Relaxed structures: Fm-3m TiN(100) on I-42d AgAlTe2(110)

12 cells of TiN(100) on 2 of AgAlTe2(110), with [011] along [1-10]; the film is strained by +0.5% and −0.2% in the plane and +0.2% along its normal. The learned potential PET-MAD placed the film on the substrate, for up to three pairs of terminations. DFT then relaxed up to 6 Å on each side of the interface, with the rest of the substrate held and the rest of the film rigid, and the same atoms of each slab alone.

The interface (18 Ag, 18 Al, 72 N, 36 Te and 72 Ti atoms), relaxed in r2SCAN+rVV10:
216
Lattice="5.355 7.1874 0 -9.6467 7.1874 0 0 0 44.8" pbc="T T F"
Te 0.201 2.845 6.519
Te -1.945 10.032 6.519
Te -4.881 6.291 7.166
Te 2.62 6.29 7.166
Ag -0.341 0.499 7.787
Al 2.142 3.804 7.781
Ag -2.487 7.686 7.787
Al -0.003 10.992 7.781
Ag -0.656 3.458 9.068
Ag -2.802 10.646 9.068
Te -3.523 2.705 9.256
Al -5.912 7.269 9.345
Al 1.588 7.269 9.345
Te -5.669 9.892 9.256
Te -8.35 6.293 9.492
Te -0.849 6.293 9.492
Te -4.636 6.362 11.48
Te 2.865 6.362 11.48
Al 0 0 11.571
Ag -4.823 3.594 11.571
Ag 2.677 3.594 11.571
Al -2.146 7.187 11.571
Te 0.079 2.622 11.662
Te -2.067 9.81 11.662
Te -0.994 6.216 13.721
Te -3.14 13.403 13.721
Al -1.073 3.594 13.812
Ag -5.896 7.187 13.812
Ag 1.605 7.187 13.812
Al -3.219 10.781 13.812
Te -3.563 2.768 13.902
Te -5.709 9.956 13.902
Te 0.187 2.768 15.961
Te -1.959 9.956 15.961
Ag 0 0 16.052
Al -4.823 3.594 16.052
Al 2.677 3.594 16.052
Te -4.745 6.216 16.143
Te 2.756 6.216 16.143
Ag -2.146 7.187 16.052
Te -5.818 9.81 18.202
Te 1.683 9.81 18.202
Ag -1.073 3.594 18.293
Al -5.896 7.187 18.293
Al 1.605 7.187 18.293
Ag -3.219 10.781 18.293
Te -8.386 6.362 18.384
Te -0.886 6.362 18.384
Te -4.55 6.202 20.332
Ag 2.515 3.64 20.423
Te 2.823 6.39 20.45
Al -2.123 7.16 20.549
Al 5.317 7.202 20.51
Te -1.955 9.78 20.569
Te -0.042 2.633 20.669
Ag 0.706 10.591 20.791
Ag -5.955 7.298 22.367
Te -5.687 9.995 22.649
Al -3.232 10.812 22.602
Te -3.138 13.425 22.626
Te -0.991 6.201 22.736
Ag 1.575 7.312 22.726
Al -1.111 3.555 22.901
Te -3.585 2.81 23.323
Ag -2.685 7.335 24.596
Ag 5.054 7.238 24.785
Te -2.04 10.003 24.823
Te 0.397 2.709 24.853
Te -5.18 6.381 24.909
Te 2.628 6.069 24.963
Al -6.546 10.622 25.088
Al -5.022 3.866 25.378
N -4.916 3.689 27.291
N -0.124 0.125 27.655
N -2.546 1.93 27.653
Ti -0.433 2.234 27.712
N -0.777 4.353 27.698
N -7.391 5.529 27.676
Ti -5.295 5.918 27.717
N -3.161 6.115 27.703
N 0.986 6.74 27.734
Ti 3.131 7.008 27.689
N -5.601 7.947 27.731
N -1.383 8.508 27.695
Ti -5.888 10.001 27.719
N -3.824 10.32 27.711
Ti -1.806 10.606 27.73
N 1.651 2.526 27.758
Ti -2.788 4.04 27.788
Ti 1.319 4.663 27.773
N 3.446 4.918 27.786
Ti -1.099 6.438 27.825
Ti -7.697 7.618 27.804
Ti -3.479 8.203 27.781
Ti 0.718 8.747 27.79
Ti -4.126 12.423 27.807
Ti -0.168 0.155 29.815
Ti -2.544 1.925 29.801
N -0.451 2.23 29.773
Ti 1.656 2.55 29.817
Ti -4.975 3.742 29.808
N -2.866 4.026 29.762
Ti -0.755 4.305 29.825
N 1.327 4.632 29.787
Ti 3.417 4.916 29.822
Ti -7.346 5.504 29.805
N -5.283 5.828 29.773
Ti -3.211 6.115 29.818
N -1.086 6.428 29.793
Ti 1.046 6.724 29.831
N 3.12 7.025 29.774
N -7.695 7.62 29.783
Ti -5.59 7.924 29.831
N -3.488 8.216 29.782
Ti -1.395 8.55 29.816
N 0.706 8.825 29.764
N -5.904 10.017 29.815
Ti -3.815 10.313 29.828
N -1.713 10.62 29.768
N -4.116 12.419 29.785
N -0.143 0.137 31.931
N -2.555 1.934 31.922
Ti -0.46 2.225 31.887
N 1.644 2.534 31.936
N -4.966 3.73 31.904
Ti -2.866 4.026 31.866
N -0.771 4.33 31.933
Ti 1.322 4.635 31.884
N 3.427 4.926 31.939
N -7.377 5.526 31.925
Ti -5.279 5.826 31.873
N -3.182 6.123 31.931
Ti -1.09 6.43 31.892
N 1.014 6.727 31.936
Ti 3.122 7.031 31.896
Ti -7.7 7.617 31.885
N -5.595 7.923 31.939
Ti -3.489 8.219 31.883
N -1.393 8.522 31.931
Ti 0.705 8.821 31.867
Ti -5.903 10.016 31.911
N -3.809 10.32 31.938
Ti -1.709 10.616 31.867
Ti -4.116 12.423 31.887
Ti -0.144 0.137 34.035
Ti -2.556 1.934 34.035
N -0.455 2.232 34.006
Ti 1.641 2.533 34.035
Ti -4.967 3.731 34.035
N -2.867 4.029 34.006
Ti -0.771 4.33 34.035
N 1.33 4.628 34.006
Ti 3.426 4.929 34.035
Ti -7.379 5.527 34.035
N -5.279 5.826 34.006
Ti -3.182 6.127 34.035
N -1.082 6.425 34.006
Ti 1.014 6.725 34.035
N 3.115 7.024 34.006
N -7.69 7.623 34.006
Ti -5.594 7.923 34.035
N -3.494 8.221 34.006
Ti -1.397 8.522 34.035
N 0.703 8.82 34.006
N -5.905 10.018 34.006
Ti -3.809 10.319 34.035
N -1.709 10.617 34.006
N -4.12 12.414 34.006
N -0.142 0.135 36.135
N -2.554 1.931 36.135
Ti -0.457 2.231 36.115
N 1.643 2.53 36.135
N -4.965 3.728 36.135
Ti -2.869 4.028 36.115
N -0.769 4.327 36.135
Ti 1.328 4.627 36.115
N 3.428 4.926 36.135
N -7.377 5.525 36.135
Ti -5.28 5.825 36.115
N -3.18 6.124 36.135
Ti -1.084 6.424 36.115
N 1.016 6.723 36.135
Ti 3.113 7.023 36.115
Ti -7.692 7.622 36.115
N -5.592 7.921 36.135
Ti -3.495 8.221 36.115
N -1.395 8.52 36.135
Ti 0.701 8.82 36.115
Ti -5.907 10.018 36.115
N -3.807 10.317 36.135
Ti -1.71 10.617 36.115
Ti -4.122 12.413 36.115
Ti -0.142 0.135 38.114
Ti -2.553 1.931 38.114
Ti 1.643 2.53 38.114
Ti -4.965 3.728 38.114
Ti -0.768 4.327 38.114
Ti 3.428 4.926 38.114
Ti -7.377 5.525 38.114
Ti -3.18 6.124 38.114
Ti 1.017 6.723 38.114
Ti -5.592 7.921 38.114
Ti -1.395 8.52 38.114
Ti -3.807 10.317 38.114
N -0.454 2.233 38.294
N -2.866 4.03 38.294
N 1.331 4.629 38.294
N -5.278 5.827 38.294
N -1.081 6.426 38.294
N 3.116 7.024 38.294
N -7.689 7.624 38.294
N -3.493 8.222 38.294
N 0.704 8.821 38.294
N -5.904 10.019 38.294
N -1.708 10.618 38.294
N -4.119 12.415 38.294

The strained slab of Fm-3m TiN(100) alone (72 N and 72 Ti atoms), relaxed in r2SCAN+rVV10:
144
Lattice="5.355 7.1874 0 -9.6467 7.1874 0 0 0 24" pbc="T T F"
N -0.148 0.13 6.679
N -2.56 1.927 6.679
N 1.637 2.526 6.679
N -4.972 3.724 6.679
N -0.775 4.323 6.679
N 3.422 4.922 6.679
N -7.383 5.521 6.679
N -3.187 6.12 6.679
N 1.01 6.718 6.679
N -5.598 7.917 6.679
N -1.402 8.515 6.679
N -3.813 10.312 6.679
Ti -0.462 2.227 6.849
Ti -2.873 4.023 6.849
Ti 1.323 4.622 6.849
Ti -5.285 5.82 6.849
Ti -1.088 6.419 6.849
Ti 3.108 7.018 6.849
Ti -7.697 7.617 6.849
Ti -3.5 8.216 6.849
Ti 0.697 8.815 6.849
Ti -5.912 10.013 6.849
Ti -1.715 10.612 6.849
Ti -4.127 12.409 6.849
N -0.462 2.226 8.823
N -2.873 4.024 8.823
N 1.323 4.622 8.823
N -5.285 5.82 8.823
N -1.088 6.419 8.823
N 3.108 7.018 8.823
N -7.697 7.617 8.823
N -3.5 8.216 8.823
N 0.697 8.815 8.823
N -5.911 10.013 8.823
N -1.715 10.612 8.823
N -4.127 12.409 8.823
Ti -0.148 0.13 8.859
Ti -2.56 1.927 8.859
Ti 1.637 2.526 8.859
Ti -4.971 3.724 8.859
Ti -0.775 4.323 8.859
Ti 3.421 4.922 8.859
Ti -7.383 5.521 8.859
Ti -3.187 6.12 8.859
Ti 1.01 6.718 8.859
Ti -5.598 7.917 8.859
Ti -1.402 8.516 8.859
Ti -3.813 10.312 8.859
Ti -0.461 2.226 10.913
Ti -2.873 4.023 10.912
Ti 1.324 4.622 10.912
Ti -5.285 5.82 10.912
Ti -1.088 6.419 10.912
Ti 3.109 7.018 10.912
Ti -7.696 7.617 10.912
Ti -3.499 8.216 10.912
Ti 0.697 8.815 10.912
Ti -5.911 10.013 10.913
Ti -1.714 10.612 10.912
Ti -4.126 12.409 10.912
N -0.148 0.13 10.971
N -2.559 1.927 10.971
N 1.637 2.526 10.971
N -4.971 3.724 10.971
N -0.775 4.323 10.971
N 3.422 4.922 10.971
N -7.383 5.521 10.971
N -3.186 6.119 10.971
N 1.01 6.719 10.971
N -5.598 7.917 10.971
N -1.401 8.515 10.971
N -3.813 10.312 10.971
N -0.46 2.226 13.043
N -2.872 4.023 13.043
N 1.325 4.622 13.043
N -5.283 5.82 13.043
N -1.087 6.419 13.043
N 3.11 7.018 13.043
N -7.695 7.617 13.043
N -3.498 8.216 13.043
N 0.698 8.815 13.043
N -5.91 10.013 13.043
N -1.713 10.611 13.043
N -4.125 12.408 13.043
Ti -0.149 0.131 13.073
Ti -2.561 1.928 13.073
Ti 1.636 2.527 13.073
Ti -4.972 3.725 13.073
Ti -0.775 4.324 13.073
Ti 3.421 4.923 13.073
Ti -7.384 5.522 13.073
Ti -3.187 6.121 13.073
Ti 1.01 6.72 13.073
Ti -5.599 7.918 13.073
Ti -1.402 8.517 13.073
Ti -3.814 10.313 13.073
N -0.147 0.129 15.172
N -2.558 1.926 15.172
Ti -0.462 2.226 15.152
N 1.638 2.525 15.172
N -4.97 3.723 15.172
Ti -2.873 4.022 15.152
N -0.773 4.322 15.172
Ti 1.323 4.621 15.152
N 3.423 4.92 15.172
N -7.382 5.519 15.172
Ti -5.285 5.819 15.152
N -3.185 6.118 15.172
Ti -1.088 6.418 15.152
N 1.011 6.717 15.172
Ti 3.108 7.017 15.152
Ti -7.697 7.616 15.152
N -5.597 7.915 15.172
Ti -3.5 8.215 15.152
N -1.4 8.514 15.172
Ti 0.697 8.814 15.152
Ti -5.912 10.012 15.152
N -3.812 10.311 15.172
Ti -1.715 10.611 15.152
Ti -4.127 12.408 15.152
Ti -0.146 0.129 17.152
Ti -2.558 1.926 17.152
Ti 1.638 2.525 17.152
Ti -4.97 3.723 17.152
Ti -0.773 4.322 17.152
Ti 3.423 4.92 17.152
Ti -7.381 5.519 17.152
Ti -3.185 6.118 17.152
Ti 1.012 6.717 17.152
Ti -5.596 7.915 17.152
Ti -1.4 8.514 17.152
Ti -3.812 10.311 17.152
N -0.459 2.227 17.332
N -2.871 4.024 17.332
N 1.326 4.623 17.332
N -5.282 5.821 17.332
N -1.086 6.42 17.332
N 3.111 7.019 17.332
N -7.694 7.618 17.332
N -3.498 8.217 17.332
N 0.699 8.816 17.332
N -5.909 10.014 17.332
N -1.712 10.613 17.332
N -4.124 12.409 17.332
